Relaxed structures: Fm-3m Cu(110) on Pm-3m Na3OCl(110)

3 cells of Cu(110) on 1 of Na3OCl(110), with [1-1-2] along [001]; the film is strained by +1.4% and +1.4% in the plane and −0.8% along its normal. The learned potential PET-MAD placed the film on the substrate, for up to three pairs of terminations. DFT then relaxed up to 6 Å on each side of the interface, with the rest of the substrate held and the rest of the film rigid, and the same atoms of each slab alone.

The interface (6 Cl, 30 Cu, 18 Na and 6 O atoms), relaxed in r2SCAN+rVV10:
60
Lattice="4.4327 0 0 0 6.2688 0 0 0 43.2" pbc="T T F"
Na 2.221 1.95 6.514
Na 0.005 5.986 7.361
O 2.22 0.061 7.53
Cl 0.003 3.15 7.556
Na 2.22 4.523 8.881
Na 2.214 1.29 9.365
O 2.218 3.116 10.639
Na 0.003 3.158 10.645
Cl 4.43 6.247 10.737
Na 2.216 1.567 12.236
Na 2.216 4.702 12.236
Na 0 0 13.804
O 2.216 0 13.804
Cl 0 3.134 13.804
Na 2.216 1.567 15.371
Na 2.216 4.702 15.371
Cl 0 0 16.938
Na 0 3.134 16.938
O 2.216 3.134 16.938
Na 2.216 1.567 18.505
Na 2.216 4.702 18.505
Na 0.009 0.036 20.042
Cl 0.033 3.12 20.091
O 2.223 6.26 20.066
Na 2.288 4.507 21.479
Na 2.209 1.508 21.78
Cl 4.374 0.06 22.762
O 2.253 3.226 23.459
Na 0.037 2.834 23.636
Na 2.083 5.431 24.049
Cu 2.336 2.981 25.433
Cu 0.888 0.901 25.85
Cu 3.973 5.08 25.896
Cu 3.102 0.915 26.849
Cu 0.163 2.974 26.857
Cu 1.722 5.053 26.906
Cu 2.388 2.965 28.047
Cu 0.908 0.877 28.208
Cu 3.883 5.059 28.237
Cu 3.123 0.887 29.387
Cu 0.177 2.964 29.381
Cu 1.666 5.045 29.404
Cu 0.913 0.878 30.639
Cu 2.395 2.963 30.596
Cu 3.877 5.052 30.65
Cu 3.134 0.875 31.877
Cu 0.179 2.964 31.877
Cu 1.656 5.054 31.877
Cu 0.918 0.875 33.102
Cu 2.396 2.965 33.102
Cu 3.873 5.055 33.102
Cu 3.136 0.878 34.323
Cu 0.181 2.968 34.323
Cu 1.659 5.058 34.323
Cu 0.918 0.875 35.618
Cu 2.395 2.965 35.618
Cu 3.873 5.055 35.618
Cu 3.133 0.875 36.727
Cu 0.178 2.964 36.727
Cu 1.655 5.054 36.727

The slab of Pm-3m Na3OCl(110) alone (6 Cl, 18 Na and 6 O atoms), relaxed in r2SCAN+rVV10:
30
Lattice="4.4327 0 0 0 6.2688 0 0 0 30.72" pbc="T T F"
Na 2.221 1.95 6.502
Na 0.005 5.986 7.348
O 2.22 0.061 7.518
Cl 0.003 3.15 7.543
Na 2.22 4.523 8.868
Na 2.214 1.29 9.352
O 2.218 3.116 10.627
Na 0.003 3.158 10.632
Cl 4.43 6.247 10.724
Na 2.216 1.567 12.223
Na 2.216 4.702 12.223
Na 0 0 13.791
O 2.216 0 13.791
Cl 0 3.134 13.791
Na 2.216 1.567 15.358
Na 2.216 4.702 15.358
Cl 0 0 16.925
Na 0 3.134 16.925
O 2.216 3.134 16.925
Na 2.216 1.567 18.492
Na 2.216 4.702 18.492
Cl 4.428 3.115 19.992
Na 0.001 0.025 20.083
O 2.217 6.252 20.087
Na 2.211 4.425 21.363
Na 2.218 1.387 21.849
Cl 0.005 0.015 23.174
O 2.218 3.194 23.198
Na 0.004 2.851 23.361
Na 2.225 5.078 24.218

The strained slab of Fm-3m Cu(110) alone (30 Cu atoms), relaxed in r2SCAN+rVV10:
30
Lattice="4.4327 0 0 0 6.2688 0 0 0 24" pbc="T T F"
Cu 0.918 0.874 6.531
Cu 2.396 2.964 6.531
Cu 3.873 5.054 6.531
Cu 3.135 0.874 7.639
Cu 0.18 2.964 7.639
Cu 1.658 5.054 7.639
Cu 0.919 0.875 8.934
Cu 2.396 2.964 8.934
Cu 3.874 5.054 8.934
Cu 3.135 0.873 10.15
Cu 0.18 2.963 10.15
Cu 1.657 5.052 10.15
Cu 0.918 0.873 11.383
Cu 2.396 2.962 11.383
Cu 3.873 5.052 11.383
Cu 3.134 0.872 12.618
Cu 0.179 2.962 12.618
Cu 1.657 5.051 12.618
Cu 0.918 0.873 13.844
Cu 2.396 2.963 13.844
Cu 3.873 5.052 13.844
Cu 3.136 0.876 15.064
Cu 0.181 2.966 15.064
Cu 1.659 5.055 15.064
Cu 0.918 0.873 16.359
Cu 2.396 2.963 16.359
Cu 3.873 5.052 16.359
Cu 3.133 0.872 17.469
Cu 0.178 2.962 17.469
Cu 1.656 5.051 17.469
